Relaxed structures: Pmn21 Te2SO7(010) on R-3m RbSmSe2(10-14)

2 cells of Te2SO7(010) on 2 of RbSmSe2(10-14), with [100] along [1-210]; the film is strained by +1.5% and −2.8% in the plane and +0.8% along its normal. The learned potential PET-MAD placed the film on the substrate, for up to three pairs of terminations. DFT then relaxed up to 6 Å on each side of the interface, with the rest of the substrate held and the rest of the film rigid, and the same atoms of each slab alone.

The interface (84 O, 12 Rb, 12 S, 24 Se, 12 Sm and 24 Te atoms), relaxed in r2SCAN+rVV10:
168
Lattice="8.578 0 0 0 9.3315 0 0 0 56" pbc="T T F"
Se 0.001 2.338 7.426
Se 4.29 2.338 7.426
Rb 2.149 8.867 7.452
Rb 6.438 8.867 7.452
Sm 2.143 4.131 7.894
Sm 6.432 4.131 7.894
Se 4.288 6.13 7.87
Se 8.577 6.13 7.87
Se 2.143 4.208 10.64
Se 6.433 4.208 10.64
Rb -0.001 1.467 10.713
Rb 4.288 1.467 10.713
Sm 4.287 6.205 10.739
Sm 8.576 6.205 10.739
Se 2.142 8.131 10.952
Se 6.431 8.131 10.952
Se 0 6.077 13.634
Se 4.289 6.077 13.634
Rb 2.144 3.417 13.838
Rb 6.434 3.417 13.838
Sm 2.144 8.083 13.838
Sm 6.434 8.083 13.838
Se 0 0.758 14.043
Se 4.289 0.758 14.043
Se 2.144 8.048 16.782
Se 6.434 8.048 16.782
Sm 0 0.723 16.986
Sm 4.289 0.723 16.986
Rb 0 5.389 16.986
Rb 4.289 5.389 16.986
Se 2.144 2.729 17.191
Se 6.434 2.729 17.191
Se 4.28 0.648 19.917
Se 8.57 0.646 19.943
Sm 2.141 2.625 20.134
Sm 6.418 2.62 20.145
Rb 2.139 7.331 20.09
Se 8.552 4.657 20.221
Rb 6.423 7.344 20.192
Se 4.287 4.646 20.288
Se 2.094 2.658 23.046
Sm 8.568 4.712 23.01
Se 6.44 2.665 23.094
Sm 4.25 4.686 23.151
Rb 4.34 9.288 23.251
Se 2.109 6.58 23.355
Rb 0.059 9.309 23.487
Se 6.433 6.544 23.645
O 3.571 4.3 25.622
O 3.029 8.966 25.67
S 3.129 0.343 26.899
S 3.399 4.999 26.857
O 4.385 1.158 27.008
O 2.123 5.758 26.962
O 1.945 1.254 27.082
O 4.553 5.935 27.075
O 3.377 4.017 28.021
O 3.15 8.726 28.09
Te 1.539 7.069 28.741
Te 4.975 2.4 28.781
Te 1.521 2.505 28.823
Te 4.988 7.141 28.833
O 0.698 0.899 29.431
O 3.236 1.879 29.424
O 0.831 5.438 29.43
O 5.754 5.514 29.45
O 3.255 6.523 29.409
O 5.635 0.745 29.461
O 5.148 3.133 30.636
O 1.352 7.828 30.578
O 1.389 3.132 30.72
O 5.103 7.768 30.737
O 7.558 4.21 30.79
O 7.515 8.876 30.799
Te 0.696 0.14 31.278
Te 0.73 4.801 31.334
Te 5.8 4.779 31.319
Te 5.755 0.102 31.362
O 7.558 1.709 32.405
O 3.25 4.576 32.397
O 7.558 6.375 32.405
O 3.257 9.237 32.399
O 0.172 3.643 33.234
O 6.312 3.601 33.239
O 0.172 8.309 33.234
O 6.312 8.266 33.239
S 7.548 2.782 33.415
S 7.548 7.448 33.415
S 3.255 0.441 33.764
S 3.255 5.106 33.764
O 2.018 1.259 33.933
O 4.462 1.294 33.936
O 2.018 5.925 33.933
O 4.462 5.96 33.936
O 7.526 2.241 34.777
O 3.265 4.029 34.77
O 7.526 6.907 34.777
O 3.265 8.695 34.77
Te 1.485 2.412 35.804
Te 1.485 7.078 35.804
Te 5.019 2.441 35.864
Te 5.019 7.107 35.864
O 0.855 0.702 36.393
O 3.234 1.899 36.379
O 0.855 5.367 36.393
O 3.234 6.564 36.379
O 5.537 0.705 36.454
O 5.537 5.371 36.454
O 1.25 3.043 37.697
O 1.25 7.708 37.697
O 5.147 3.033 37.756
O 7.524 4.232 37.771
O 5.147 7.699 37.756
O 7.524 8.898 37.771
Te 0.731 0.112 38.287
Te 5.776 0.077 38.347
Te 5.776 4.743 38.347
Te 0.731 4.778 38.287
O 7.558 1.709 39.391
O 3.236 4.57 39.387
O 7.558 6.375 39.391
O 3.236 9.236 39.387
O 0.172 3.643 40.22
O 6.312 3.601 40.225
O 0.172 8.309 40.22
O 6.312 8.266 40.225
S 7.548 2.782 40.401
S 7.548 7.448 40.401
S 3.255 0.441 40.75
S 3.255 5.106 40.75
O 2.018 1.259 40.919
O 4.462 1.294 40.922
O 2.018 5.925 40.919
O 4.462 5.96 40.922
O 7.526 2.241 41.763
O 3.265 4.029 41.756
O 7.526 6.907 41.763
O 3.265 8.695 41.756
Te 1.481 2.418 42.827
Te 1.481 7.083 42.827
Te 5.006 2.442 42.856
Te 5.006 7.108 42.856
O 3.244 1.836 43.365
O 3.244 6.502 43.365
O 0.816 0.763 43.473
O 5.673 0.788 43.503
O 0.816 5.429 43.473
O 5.673 5.454 43.503
O 1.415 3.105 44.725
O 5.05 3.13 44.748
O 1.415 7.771 44.725
O 5.05 7.796 44.748
O 7.529 4.178 44.758
O 7.529 8.843 44.758
Te 0.686 0.079 45.376
Te 5.808 0.096 45.4
Te 0.686 4.745 45.376
Te 5.808 4.762 45.4
O 7.537 1.672 46.21
O 7.537 6.338 46.21
O 0.185 3.536 47.138
O 0.185 8.202 47.138
O 6.317 3.536 47.15
O 6.317 8.202 47.15
S 7.541 2.674 47.348
S 7.541 7.339 47.348
O 7.547 2.067 48.628
O 7.547 6.732 48.628

The strained slab of Pmn21 Te2SO7(010) alone (84 O, 12 S and 24 Te atoms), relaxed in r2SCAN+rVV10:
120
Lattice="8.578 0 0 0 9.3315 0 0 0 38.4" pbc="T T F"
O 3.236 4.318 7.693
O 3.235 8.983 7.693
S 3.234 0.296 8.954
S 3.235 4.962 8.954
O 2.014 1.161 9.151
O 4.453 1.159 9.157
O 2.017 5.828 9.15
O 4.453 5.826 9.156
O 3.233 3.972 10.119
O 3.231 8.637 10.119
Te 1.514 2.411 10.889
Te 4.953 2.376 10.922
Te 4.952 7.041 10.923
Te 1.515 7.075 10.89
O 0.752 0.788 11.543
O 3.222 1.825 11.539
O 0.752 5.453 11.545
O 3.223 6.489 11.541
O 5.669 0.737 11.566
O 5.668 5.401 11.566
O 1.368 3.109 12.768
O 5.118 3.061 12.807
O 5.116 7.726 12.808
O 1.368 7.772 12.768
O 7.527 4.162 12.907
O 7.523 8.827 12.905
Te 0.702 0.09 13.419
Te 0.704 4.759 13.421
Te 5.763 0.053 13.457
Te 5.765 4.719 13.457
O 7.546 1.666 14.525
O 3.246 4.529 14.518
O 7.546 6.332 14.525
O 3.243 9.195 14.518
O 0.16 3.6 15.355
O 6.301 3.557 15.36
O 6.301 8.223 15.36
O 0.16 8.266 15.355
S 7.536 2.739 15.535
S 7.536 7.405 15.535
S 3.244 0.398 15.884
S 3.244 5.063 15.884
O 2.006 1.216 16.053
O 4.45 1.251 16.056
O 2.006 5.881 16.053
O 4.45 5.917 16.056
O 7.515 2.198 16.897
O 3.254 3.986 16.89
O 7.515 6.863 16.897
O 3.254 8.652 16.89
Te 1.473 2.369 17.924
Te 1.473 7.035 17.924
Te 5.008 2.398 17.985
Te 5.008 7.064 17.985
O 0.843 0.658 18.514
O 3.222 1.856 18.5
O 0.843 5.324 18.514
O 3.222 6.521 18.5
O 5.525 0.662 18.574
O 5.525 5.328 18.574
O 1.238 3 19.817
O 1.238 7.665 19.817
O 5.135 2.99 19.876
O 7.513 4.189 19.891
O 5.135 7.656 19.876
O 7.513 8.855 19.891
Te 0.719 0.069 20.407
Te 0.719 4.734 20.407
Te 5.765 0.034 20.468
Te 5.765 4.7 20.468
O 7.546 1.666 21.511
O 3.224 4.527 21.507
O 7.546 6.332 21.511
O 3.224 9.193 21.507
O 0.16 3.6 22.34
O 6.301 3.557 22.345
O 6.301 8.223 22.345
O 0.16 8.266 22.34
S 7.536 2.739 22.521
S 7.536 7.405 22.521
S 3.244 0.398 22.87
S 3.244 5.063 22.87
O 2.006 1.216 23.039
O 4.45 1.251 23.042
O 2.006 5.881 23.039
O 4.45 5.917 23.042
O 7.515 2.198 23.883
O 3.254 3.986 23.876
O 7.515 6.863 23.883
O 3.254 8.652 23.876
Te 1.469 2.374 24.947
Te 1.469 7.04 24.947
Te 4.994 2.399 24.977
Te 4.994 7.065 24.977
O 3.232 1.793 25.485
O 3.232 6.458 25.485
O 0.804 0.72 25.593
O 5.662 0.745 25.623
O 0.804 5.386 25.593
O 5.662 5.41 25.623
O 1.403 3.062 26.845
O 1.403 7.728 26.845
O 5.038 3.087 26.869
O 7.517 4.135 26.878
O 5.038 7.753 26.869
O 7.517 8.8 26.878
Te 0.674 0.036 27.496
Te 5.796 0.053 27.52
Te 0.674 4.702 27.496
Te 5.796 4.719 27.52
O 7.525 1.629 28.33
O 7.525 6.294 28.33
O 0.173 3.493 29.258
O 6.305 3.493 29.27
O 0.173 8.158 29.258
O 6.305 8.159 29.27
S 7.529 2.63 29.468
S 7.529 7.296 29.468
O 7.535 2.023 30.748
O 7.535 6.689 30.748
